Relaxed structures from a DFT study of CHCCHCC adsorbed on Sc/Si-terminated ScSi(010) (axes c < a < b)

They can include metastable forms and reference structures, such as a clean host or a free molecule. Learned potentials proposed many of the starting structures, and made any amorphous part.

A slab (C5H2Sc32Si32), relaxed in rev-vdW-DF2 with the first 32 atoms held:
71
Lattice="10.8048 0 0 -0.896 10.7675 0 0 0 25" pbc="T T F"
Sc 0.619 0.673 6
Sc 6.022 0.673 6
Sc 3.096 3.365 6
Sc 8.499 3.365 6
Sc 0.171 6.057 6
Sc 5.574 6.057 6
Sc 2.648 8.749 6
Sc 8.051 8.749 6
Si 3.321 0.673 6.562
Si 8.723 0.673 6.562
Si 0.395 3.365 6.562
Si 5.798 3.365 6.562
Si 2.873 6.057 6.562
Si 8.275 6.057 6.562
Si -0.053 8.749 6.562
Si 5.35 8.749 6.562
Si 4.559 2.019 8.182
Si 9.961 2.019 8.182
Si 1.634 4.711 8.182
Si 7.036 4.711 8.182
Si 4.111 7.403 8.182
Si 9.514 7.403 8.182
Si 1.186 10.095 8.182
Si 6.588 10.095 8.182
Sc 1.858 2.019 8.744
Sc 7.26 2.019 8.744
Sc 4.335 4.711 8.744
Sc 9.738 4.711 8.744
Sc 1.41 7.403 8.744
Sc 6.812 7.403 8.744
Sc 3.887 10.095 8.744
Sc 9.289 10.095 8.744
Sc 9.525 7.397 10.919
Sc 6.582 10.105 10.919
Sc 4.532 2.043 10.959
Sc 9.939 2.005 10.962
Sc 1.661 4.686 10.96
Sc 7.056 4.734 10.964
Sc 4.133 7.424 10.965
Sc 1.173 10.07 10.962
Si 4.384 4.763 11.445
Si 6.847 7.44 11.43
Si 1.807 1.963 11.476
Si 7.241 2.031 11.511
Si 9.754 4.711 11.508
Si 1.424 7.385 11.511
Si 3.886 10.111 11.508
Si 9.269 10.073 11.45
Si 3.086 3.352 13.002
Si 8.049 8.746 13.106
Si 6.017 0.691 13.171
Si 8.5 3.369 13.155
Si 0.189 6.054 13.172
Si 5.625 6.114 13.23
Si 2.653 8.75 13.155
Si 0.582 0.633 13.29
Sc 3.291 0.677 13.635
Sc 8.719 0.659 13.571
Sc 0.402 3.336 13.635
Sc 8.292 6.074 13.589
Sc -0.066 8.743 13.571
Sc 5.365 8.768 13.59
Sc 5.79 3.429 13.663
Sc 2.937 6.054 13.665
C 2.36 2.565 14.7
C 4.865 5.288 14.716
C 1.403 1.525 14.822
C 3.936 4.276 14.78
C 3.131 3.408 15.556
H 1.055 1.148 15.796
H 3.112 3.395 16.655

A slab (C5H2Sc32Si32), relaxed in rev-vdW-DF2 with the first 32 atoms held:
71
Lattice="10.8048 0 0 -0.896 10.7675 0 0 0 25" pbc="T T F"
Sc 0.619 0.673 6
Sc 6.022 0.673 6
Sc 3.096 3.365 6
Sc 8.499 3.365 6
Sc 0.171 6.057 6
Sc 5.574 6.057 6
Sc 2.648 8.749 6
Sc 8.051 8.749 6
Si 3.321 0.673 6.562
Si 8.723 0.673 6.562
Si 0.395 3.365 6.562
Si 5.798 3.365 6.562
Si 2.873 6.057 6.562
Si 8.275 6.057 6.562
Si -0.053 8.749 6.562
Si 5.35 8.749 6.562
Si 4.559 2.019 8.182
Si 9.961 2.019 8.182
Si 1.634 4.711 8.182
Si 7.036 4.711 8.182
Si 4.111 7.403 8.182
Si 9.514 7.403 8.182
Si 1.186 10.095 8.182
Si 6.588 10.095 8.182
Sc 1.858 2.019 8.744
Sc 7.26 2.019 8.744
Sc 4.335 4.711 8.744
Sc 9.738 4.711 8.744
Sc 1.41 7.403 8.744
Sc 6.812 7.403 8.744
Sc 3.887 10.095 8.744
Sc 9.289 10.095 8.744
Sc 4.594 2.019 10.939
Sc 9.972 2.023 10.938
Sc 1.639 4.737 10.93
Sc 4.082 7.407 10.941
Sc 9.5 7.384 10.94
Sc 6.562 10.1 10.917
Sc 7.046 4.699 10.955
Sc 1.2 10.086 10.966
Si 1.899 2.073 11.445
Si 9.249 10.072 11.445
Si 7.283 2.015 11.525
Si 4.345 4.72 11.497
Si 9.744 4.712 11.521
Si 1.39 7.41 11.531
Si 6.784 7.392 11.469
Si 3.883 10.096 11.523
Si 0.697 0.666 12.936
Si 7.95 8.76 13.017
Si 3.12 3.375 13.146
Si 8.495 3.381 13.148
Si 0.201 6.009 13.127
Si 6.061 0.675 13.194
Si 5.588 6.064 13.163
Si 2.616 8.739 13.198
Sc 3.347 0.69 13.594
Sc 0.373 3.223 13.633
Sc 5.803 3.377 13.597
Sc 2.883 6.042 13.599
Sc 5.33 8.747 13.594
Sc 8.904 0.674 13.717
Sc 8.338 6.153 13.773
Sc -0.221 8.714 13.771
C 0.293 1.283 14.782
C 9.804 10.697 15.01
C 9.23 7.419 15.401
H 0.891 1.845 15.557
C 9.733 8.452 15.926
C -0.558 9.764 15.973
H 0.215 10.03 16.71

A slab (C5H2Sc32Si32), relaxed in rev-vdW-DF2 with the first 32 atoms held:
71
Lattice="10.8048 0 0 -0.896 10.7675 0 0 0 25" pbc="T T F"
Sc 0.619 0.673 6
Sc 6.022 0.673 6
Sc 3.096 3.365 6
Sc 8.499 3.365 6
Sc 0.171 6.057 6
Sc 5.574 6.057 6
Sc 2.648 8.749 6
Sc 8.051 8.749 6
Si 3.321 0.673 6.562
Si 8.723 0.673 6.562
Si 0.395 3.365 6.562
Si 5.798 3.365 6.562
Si 2.873 6.057 6.562
Si 8.275 6.057 6.562
Si -0.053 8.749 6.562
Si 5.35 8.749 6.562
Si 4.559 2.019 8.182
Si 9.961 2.019 8.182
Si 1.634 4.711 8.182
Si 7.036 4.711 8.182
Si 4.111 7.403 8.182
Si 9.514 7.403 8.182
Si 1.186 10.095 8.182
Si 6.588 10.095 8.182
Sc 1.858 2.019 8.744
Sc 7.26 2.019 8.744
Sc 4.335 4.711 8.744
Sc 9.738 4.711 8.744
Sc 1.41 7.403 8.744
Sc 6.812 7.403 8.744
Sc 3.887 10.095 8.744
Sc 9.289 10.095 8.744
Sc 4.548 2.015 10.939
Sc 9.926 2.019 10.939
Sc 7.063 4.705 10.917
Sc 4.124 7.422 10.94
Sc 9.542 7.398 10.941
Sc 1.181 10.069 10.93
Sc 1.62 4.719 10.967
Sc 6.578 10.106 10.955
Si 1.817 1.966 11.445
Si 4.375 4.734 11.445
Si 7.238 2.023 11.526
Si 9.741 4.709 11.523
Si 1.43 7.396 11.531
Si 6.841 7.414 11.469
Si 3.88 10.093 11.521
Si 9.279 10.085 11.497
Si 3.019 3.373 12.937
Si 5.674 6.046 13.017
Si 0.595 0.663 13.145
Si 6.025 0.657 13.148
Si 2.619 8.797 13.127
Si 8.459 3.363 13.194
Si 0.203 6.066 13.198
Si 8.037 8.741 13.163
Sc 8.717 0.661 13.597
Sc 3.342 0.814 13.633
Sc 0.369 3.348 13.594
Sc 8.294 6.058 13.594
Sc -0.064 8.763 13.599
Sc 5.616 3.364 13.717
Sc 3.041 6.091 13.771
Sc 5.286 8.652 13.773
C 3.419 2.754 14.782
C 3.819 4.108 15.009
C 4.394 7.385 15.4
H 2.821 2.194 15.559
C 3.891 6.353 15.926
C 3.377 5.041 15.973
H 2.604 4.774 16.709

A slab (C5H2Sc32Si32), relaxed in rev-vdW-DF2 with the first 32 atoms held:
71
Lattice="10.8048 0 0 -0.896 10.7675 0 0 0 25" pbc="T T F"
Sc 0.619 0.673 6
Sc 6.022 0.673 6
Sc 3.096 3.365 6
Sc 8.499 3.365 6
Sc 0.171 6.057 6
Sc 5.574 6.057 6
Sc 2.648 8.749 6
Sc 8.051 8.749 6
Si 3.321 0.673 6.562
Si 8.723 0.673 6.562
Si 0.395 3.365 6.562
Si 5.798 3.365 6.562
Si 2.873 6.057 6.562
Si 8.275 6.057 6.562
Si -0.053 8.749 6.562
Si 5.35 8.749 6.562
Si 4.559 2.019 8.182
Si 9.961 2.019 8.182
Si 1.634 4.711 8.182
Si 7.036 4.711 8.182
Si 4.111 7.403 8.182
Si 9.514 7.403 8.182
Si 1.186 10.095 8.182
Si 6.588 10.095 8.182
Sc 1.858 2.019 8.744
Sc 7.26 2.019 8.744
Sc 4.335 4.711 8.744
Sc 9.738 4.711 8.744
Sc 1.41 7.403 8.744
Sc 6.812 7.403 8.744
Sc 3.887 10.095 8.744
Sc 9.289 10.095 8.744
Sc 4.557 2.032 10.935
Sc 9.961 2.01 10.938
Sc 1.642 4.703 10.929
Sc 7.035 4.721 10.948
Sc 4.111 7.407 10.935
Sc 9.515 7.403 10.947
Sc 1.174 10.087 10.948
Sc 6.587 10.106 10.924
Si 1.856 2.009 11.51
Si 7.26 2.032 11.498
Si 4.337 4.723 11.519
Si 9.735 4.703 11.481
Si 1.413 7.401 11.51
Si 6.81 7.411 11.504
Si 3.877 10.099 11.478
Si 9.291 10.089 11.513
Si 6.01 0.679 13.149
Si 0.193 6.001 13.055
Si 2.64 8.78 13.104
Si 8.014 8.784 13.099
Si 0.616 0.634 13.182
Si 3.103 3.37 13.163
Si 8.504 3.387 13.161
Si 5.586 6.065 13.152
Sc 3.319 0.671 13.587
Sc 8.704 0.686 13.579
Sc 0.402 3.347 13.584
Sc 5.809 3.368 13.588
Sc 5.326 8.759 13.589
Sc 2.864 6.098 13.728
Sc 8.328 6.142 13.734
Sc -0.1 8.601 13.819
C 9.352 7.211 15.419
C 2.819 6.567 16.002
C -0.503 7.783 16.011
C 1.853 7.375 16.174
C 0.803 8.258 16.255
H 3.338 5.947 16.734
H 0.983 9.261 16.659

A slab (C5H2Sc32Si32), relaxed in rev-vdW-DF2 with the first 32 atoms held:
71
Lattice="10.8048 0 0 -0.896 10.7675 0 0 0 25" pbc="T T F"
Sc 0.619 0.673 6
Sc 6.022 0.673 6
Sc 3.096 3.365 6
Sc 8.499 3.365 6
Sc 0.171 6.057 6
Sc 5.574 6.057 6
Sc 2.648 8.749 6
Sc 8.051 8.749 6
Si 3.321 0.673 6.562
Si 8.723 0.673 6.562
Si 0.395 3.365 6.562
Si 5.798 3.365 6.562
Si 2.873 6.057 6.562
Si 8.275 6.057 6.562
Si -0.053 8.749 6.562
Si 5.35 8.749 6.562
Si 4.559 2.019 8.182
Si 9.961 2.019 8.182
Si 1.634 4.711 8.182
Si 7.036 4.711 8.182
Si 4.111 7.403 8.182
Si 9.514 7.403 8.182
Si 1.186 10.095 8.182
Si 6.588 10.095 8.182
Sc 1.858 2.019 8.744
Sc 7.26 2.019 8.744
Sc 4.335 4.711 8.744
Sc 9.738 4.711 8.744
Sc 1.41 7.403 8.744
Sc 6.812 7.403 8.744
Sc 3.887 10.095 8.744
Sc 9.289 10.095 8.744
Sc 9.97 1.983 10.937
Sc 4.521 2.053 10.948
Sc 1.668 4.686 10.927
Sc 4.157 7.403 10.948
Sc 9.492 7.443 10.912
Sc 1.193 10.134 10.937
Sc 6.626 10.06 10.944
Sc 6.976 4.714 10.963
Si 7.217 1.96 11.426
Si 9.719 4.678 11.354
Si 1.472 7.458 11.467
Si 3.908 10.11 11.453
Si 1.855 2.037 11.555
Si 4.316 4.734 11.592
Si 6.827 7.395 11.555
Si 9.316 10.096 11.558
Si 0.131 6.027 12.77
Si 8.448 3.401 12.883
Si 6.013 0.666 13.131
Si 2.734 8.824 13.099
Si 0.649 0.631 13.193
Si 3.072 3.404 13.246
Si 8.101 8.758 13.204
Si 5.549 6.067 13.256
Sc 3.339 0.691 13.599
Sc 5.871 3.342 13.649
Sc 8.366 6.009 13.635
Sc 5.382 8.774 13.603
Sc 8.72 0.838 13.701
Sc 0.232 3.358 13.699
Sc 2.696 6.168 13.756
Sc 0.097 8.607 13.752
C 8.798 2.738 14.685
C 9.063 4.124 14.701
C 0.012 5.951 14.697
C 0.911 6.959 15.136
C 10.056 4.944 15.379
H 1.114 7.02 16.226
H 10.155 4.865 16.474
